Relaxed point defects in WTa3N4 (P-6m2)

Each is one defect in a periodic cell, named by the atoms that it adds and removes. Nearby atoms may have rearranged, and its site needn't be the most stable one. Unless it was free, the lattice is the bulk crystal's, which may come from another functional.

Cu in place of one Ta atom (CuN36Ta26W9), relaxed in PBEsol:
72
Lattice="8.7259 5.0379 0 -8.7259 5.0379 0 2.9086 5.0379 8.5724" pbc="T T T"
Ta -1.432 2.506 0.002
Cu 1.416 2.541 0
W -2.894 5.03 0
W 2.908 5.037 0.001
Ta 5.807 5.033 0.001
Ta -5.835 5.062 0.002
Ta 1.453 7.568 -0.001
Ta 4.362 7.556 0.004
N -4.345 4.203 1.426
N -1.452 4.196 1.417
N 4.347 4.201 1.42
N -2.904 6.698 1.42
N -0.001 6.724 1.423
N 2.907 6.721 1.439
N 5.81 6.716 1.429
N -1.459 9.238 1.435
N 1.446 9.249 1.42
N -0.038 1.616 1.511
N 1.492 4.263 1.51
N -5.761 6.684 1.494
Ta 1.457 2.517 2.802
W -2.902 5.035 2.859
Ta 5.81 5.038 2.862
Ta 0.004 5.05 2.854
W 2.897 5.055 2.862
Ta -4.356 7.546 2.854
Ta 7.263 7.545 2.858
Ta -1.453 7.557 2.856
Ta 1.452 7.563 2.861
Ta 4.363 7.556 2.872
W -0.02 10.076 2.861
Ta 2.923 10.076 2.857
N -1.469 4.209 4.285
N 1.462 4.203 4.279
N 4.348 4.207 4.286
N -5.819 6.721 4.276
N -2.904 6.708 4.284
N -0.006 6.72 4.286
N 2.909 6.708 4.293
N 5.813 6.717 4.297
N -1.444 9.237 4.289
N 1.438 9.244 4.287
N 4.377 9.24 4.291
N 0.003 11.741 4.281
Ta -0.007 5.037 5.712
W 2.888 5.04 5.71
Ta 1.446 7.547 5.719
Ta 7.279 7.544 5.715
Ta -4.366 7.564 5.711
Ta -1.454 7.556 5.717
Ta -2.896 10.075 5.719
W 0.006 10.072 5.713
Ta 2.914 10.089 5.714
W 5.808 10.093 5.712
Ta 1.455 12.595 5.701
Ta 4.366 7.556 5.77
N -0.006 6.715 7.149
N 2.872 6.653 7.063
N 5.875 6.685 7.079
N 10.176 9.236 7.133
N 4.399 9.301 7.061
N 0.005 11.737 7.147
N 2.906 11.762 7.143
N 5.814 11.758 7.137
N -4.373 9.249 7.152
N -1.435 9.242 7.152
N 1.458 9.236 7.155
N 7.256 9.237 7.153
W 2.909 5.039 8.571
Ta 7.242 7.56 8.571
Ta 2.931 10.063 8.57
Ta 1.455 12.596 8.569

Cu in place of one W atom (CuN36Ta27W8), relaxed in PBEsol:
72
Lattice="8.7259 5.0379 0 -8.7259 5.0379 0 2.9086 5.0379 8.5724" pbc="T T T"
Cu 0 0 0
Ta -4.348 2.51 0
Ta 1.44 2.498 0.001
Ta 4.348 2.51 0
W -2.909 5.038 -0.001
W 2.909 5.038 0.001
Ta 5.843 5.036 0.001
Ta 0 5.056 0
Ta 1.444 7.58 0.001
N -4.342 4.2 1.429
N -1.466 4.216 1.429
N 1.468 4.216 1.431
N 4.341 4.201 1.431
N -5.826 6.713 1.423
N -2.918 6.698 1.429
N 0.001 6.727 1.423
N 2.918 6.697 1.431
N 5.825 6.712 1.423
N 0 1.713 1.528
N -1.484 9.219 1.528
N 1.484 9.219 1.528
W 0 10.076 2.84
Ta 1.446 2.529 2.859
W -2.909 5.038 2.856
Ta -0.001 5.046 2.858
W 2.909 5.038 2.867
Ta 5.813 5.026 2.859
Ta -4.369 7.552 2.858
Ta -1.465 7.556 2.859
Ta 1.467 7.559 2.859
Ta 4.371 7.554 2.858
Ta 7.277 7.566 2.859
Ta 2.914 10.067 2.859
N -1.473 4.209 4.286
N 1.458 4.206 4.279
N 4.355 4.198 4.279
N -5.816 6.717 4.286
N -2.909 6.696 4.286
N -0.001 6.717 4.286
N 2.913 6.71 4.279
N 5.817 6.718 4.286
N -1.446 9.236 4.293
N 1.45 9.243 4.293
N 4.382 9.247 4.286
N -0.004 11.748 4.293
Ta -0.006 5.029 5.713
W 2.909 5.038 5.733
Ta -4.352 7.556 5.713
Ta -1.448 7.552 5.715
Ta 1.462 7.567 5.714
Ta 4.358 7.566 5.713
Ta 7.264 7.554 5.715
Ta -2.904 10.064 5.714
W 0 10.076 5.706
Ta 2.91 10.084 5.715
W 5.817 10.076 5.716
Ta 1.442 12.597 5.714
N 2.909 6.751 7.044
N -4.334 9.219 7.044
N 10.151 9.219 7.044
N 0.009 6.713 7.15
N 5.809 6.712 7.15
N -1.432 9.239 7.141
N 7.251 9.238 7.143
N 1.441 9.254 7.141
N 4.375 9.253 7.143
N -0.009 11.735 7.141
N 5.826 11.736 7.143
N 2.908 11.765 7.15
Ta 1.469 7.536 8.572
Ta -2.934 10.074 8.572
Ta 1.465 12.618 8.572

Cu in place of one N atom (CuN35Ta27W9), relaxed in PBEsol:
72
Lattice="8.7259 5.0379 0 -8.7259 5.0379 0 2.9086 5.0379 8.5724" pbc="T T T"
Ta -4.353 2.523 0.001
Ta 1.452 2.52 0.002
Ta 4.351 2.529 0.003
Ta -5.832 5.042 0.001
W 2.923 5.04 0.005
Ta 5.815 5.025 0.002
Ta -1.452 7.547 0
Ta 1.465 7.566 0.001
W 0.007 10.062 0
N 0.006 1.617 1.428
N -4.385 4.225 1.429
Cu -1.491 4.22 1.429
N 1.511 4.224 1.43
N 4.354 4.204 1.431
N -5.828 6.723 1.429
N -2.943 6.723 1.429
N 0.034 6.74 1.429
N 2.922 6.712 1.43
N 5.814 6.677 1.429
N -1.443 9.227 1.428
N 1.445 9.242 1.427
Ta 1.452 2.521 2.856
W 2.924 5.039 2.858
Ta 5.814 5.024 2.857
W -2.986 5.083 2.926
Ta 0.073 5.074 2.908
Ta -1.453 7.546 2.856
Ta 7.277 7.476 2.908
Ta -4.374 7.568 2.856
Ta 1.464 7.566 2.855
Ta 4.373 7.56 2.858
W 0.005 10.062 2.853
Ta 2.894 10.081 2.855
N 1.494 4.197 4.315
N 4.35 4.206 4.289
N -5.818 6.721 4.285
N -2.912 6.731 4.321
N 0.002 6.743 4.309
N 2.911 6.702 4.284
N 5.795 6.7 4.312
N -1.445 9.241 4.281
N 1.439 9.244 4.283
N 4.351 9.231 4.317
N 7.256 9.246 4.324
N 0.022 11.725 4.308
Ta -0.002 5.038 5.722
W 2.91 5.037 5.715
Ta 4.364 7.549 5.718
Ta -4.365 7.56 5.716
Ta -1.459 7.56 5.715
Ta 1.454 7.558 5.708
Ta 7.268 7.559 5.72
Ta -2.913 10.075 5.714
W -0.001 10.074 5.704
Ta 2.904 10.078 5.71
W 5.819 10.078 5.726
Ta 1.462 12.598 5.712
N -0.022 6.702 7.121
N 2.93 6.683 7.115
N 5.814 6.716 7.145
N -4.376 9.243 7.14
N -1.468 9.232 7.109
N 1.438 9.245 7.106
N 4.4 9.232 7.122
N 7.257 9.246 7.147
N 10.195 9.242 7.146
N 5.818 11.745 7.149
N -0.001 11.768 7.113
N 2.913 11.783 7.118
Ta 1.46 7.475 8.522
W -0.078 10.12 8.504
Ta 2.981 10.112 8.522
